Relaxed surfaces of SnGe3O8 (Immm)

Miller indices refer to the conventional cell with roughly a = 6.0 Å, b = 6.4 Å, c = 6.5 Å. A slab's termination, or an adsorbate's site, needn't be the most stable one. Unless it was free, the lattice is the bulk crystal's, which may come from another functional.

A (011) slab (6 Ge, 16 O and 2 Sn atoms), relaxed in r2SCAN with the first 8 atoms held:
24
Lattice="5.39 0 0 -2.145 4.9448 0 0 0 22.7917" pbc="T T F"
O 4.012 0.922 5.774
O 0.224 3.405 5.848
Ge 2.75 0.005 6.75
Ge -1.048 2.443 6.755
O 2.608 1.825 7.427
O -1.135 4.278 7.6
O -0.11 1.719 8.149
O 1.624 4.365 8.15
Ge 5.34 0.033 9.003
Sn 1.556 2.516 9.001
O 1.449 0.711 9.891
O 3.166 3.334 9.895
O 4.137 0.824 10.418
O 0.373 3.292 10.453
Ge 2.593 0.043 11.264
Ge 4.238 2.549 11.265
O 2.639 1.805 12.067
O -1.116 4.271 12.067
O -0.121 1.933 12.692
O 1.425 4.286 12.69
Ge 1.589 2.496 13.435
Sn 5.317 0.05 13.591
O 1.311 1.098 14.523
O 2.761 3.309 14.524

A (011) slab with H added as an adsorbate (6 Ge, 1 H, 16 O and 2 Sn atoms), relaxed in r2SCAN with the first 8 atoms held:
25
Lattice="5.39 0 0 -2.145 4.9448 0 0 0 22.7917" pbc="T T F"
O 4.012 0.922 5.774
O 0.224 3.405 5.848
Ge 2.75 0.005 6.75
Ge -1.048 2.443 6.755
O 2.608 1.825 7.427
O -1.135 4.278 7.6
O -0.11 1.719 8.149
O 1.624 4.365 8.15
Ge 5.332 0.038 9.012
Sn 1.561 2.512 8.994
O 1.447 0.711 9.906
O 3.152 3.345 9.91
O 4.149 0.838 10.409
O 0.353 3.282 10.435
Ge 2.586 0.022 11.255
Ge 4.247 2.57 11.272
O 2.699 1.769 12.051
O -1.121 4.256 12.155
O 1.494 4.213 12.569
O -0.041 1.92 12.748
Ge 1.602 2.49 13.289
Sn 5.169 0.049 13.765
O 1.693 0.833 14.366
O 2.577 3.178 14.593
H 1.858 1.12 15.277

A (011) slab with H added as an adsorbate (6 Ge, 1 H, 16 O and 2 Sn atoms), relaxed in r2SCAN with the first 8 atoms held:
25
Lattice="5.39 0 0 -2.145 4.9448 0 0 0 22.7917" pbc="T T F"
O 1.31 1.101 5.774
O 2.759 3.31 5.774
Sn 5.322 0.047 6.709
Ge 1.591 2.496 6.866
O -0.112 1.927 7.618
O 1.433 4.281 7.618
O 2.646 1.802 8.23
O -1.105 4.263 8.22
Ge 2.598 0.043 9.037
Ge 4.242 2.54 9.028
O 0.374 3.289 9.846
O 4.149 0.816 9.881
O 3.188 3.322 10.412
O 1.476 0.693 10.451
Ge 5.35 0.016 11.312
Sn 1.551 2.541 11.29
O -0.071 1.69 12.173
O 1.629 4.392 12.192
O -1.124 4.198 12.799
O 2.612 1.912 12.889
Ge 4.311 2.444 13.494
Ge 2.754 0.125 13.611
O 4.077 0.99 14.566
O 0.237 3.234 14.574
H 0.832 2.625 15.04

A (011) slab with H added as an adsorbate (6 Ge, 1 H, 16 O and 2 Sn atoms), relaxed in r2SCAN with the first 8 atoms held:
25
Lattice="5.39 0 0 -2.145 4.9448 0 0 0 22.7917" pbc="T T F"
O 1.31 1.101 5.774
O 2.759 3.31 5.774
Sn 5.322 0.047 6.709
Ge 1.591 2.496 6.866
O -0.112 1.927 7.618
O 1.433 4.281 7.618
O 2.646 1.802 8.23
O -1.105 4.263 8.22
Ge 2.59 0.025 9.031
Ge 4.253 2.557 9.031
O 4.133 0.823 9.868
O 0.399 3.273 9.858
O 1.467 0.693 10.448
O 3.194 3.325 10.445
Ge 5.258 0.088 11.206
Sn 1.604 2.489 11.373
O -0.159 1.784 12.124
O 1.542 4.381 12.131
O -1.31 4.421 12.816
O 2.637 1.825 13.095
H -1.89 4.761 13.55
Ge -0.985 2.271 13.686
Ge 0.675 4.905 13.67
O 4.318 0.644 14.496
O 0.21 3.34 14.5

A (011) slab with H added as an adsorbate (6 Ge, 1 H, 16 O and 2 Sn atoms), relaxed in r2SCAN with the first 8 atoms held:
25
Lattice="5.39 0 0 -2.145 4.9448 0 0 0 22.7917" pbc="T T F"
O 4.012 0.922 5.774
O 0.224 3.405 5.848
Ge 2.75 0.005 6.75
Ge -1.048 2.443 6.755
O 2.608 1.825 7.427
O -1.135 4.278 7.6
O -0.11 1.719 8.149
O 1.624 4.365 8.15
Ge 5.341 0.02 8.995
Sn 1.561 2.519 9.002
O 1.449 0.703 9.881
O 3.193 3.318 9.874
O 4.162 0.806 10.466
O 0.41 3.275 10.513
Ge 2.557 0.057 11.226
Ge 4.261 2.553 11.318
O 2.631 1.841 12.022
O -1.198 4.245 12.097
O 1.276 4.398 12.805
O -0.05 1.922 12.875
Ge 1.662 2.212 13.516
H 0.623 4.758 13.526
Sn 3.146 4.909 13.818
O 1.755 0.628 14.361
O 2.639 3.135 14.614

A (011) slab with H added as an adsorbate (6 Ge, 1 H, 16 O and 2 Sn atoms), relaxed in r2SCAN with the first 8 atoms held:
25
Lattice="5.39 0 0 -2.145 4.9448 0 0 0 22.7917" pbc="T T F"
O 1.31 1.101 5.774
O 2.759 3.31 5.774
Sn 5.322 0.047 6.709
Ge 1.591 2.496 6.866
O -0.112 1.927 7.618
O 1.433 4.281 7.618
O 2.646 1.802 8.23
O -1.105 4.263 8.22
Ge 2.595 0.036 9.028
Ge 4.242 2.551 9.036
O 4.138 0.822 9.885
O 0.376 3.292 9.862
O 1.454 0.716 10.401
O 3.174 3.321 10.428
Ge 5.316 0.065 11.257
Sn 1.559 2.501 11.329
O -0.139 1.744 12.186
O 1.65 4.358 12.162
O -1.135 4.347 12.695
O 2.574 1.768 12.976
Ge 0.533 4.931 13.481
Ge -1.077 2.575 13.572
O 0.274 3.452 14.481
O 3.982 0.792 14.618
H 4.646 0.208 15.017
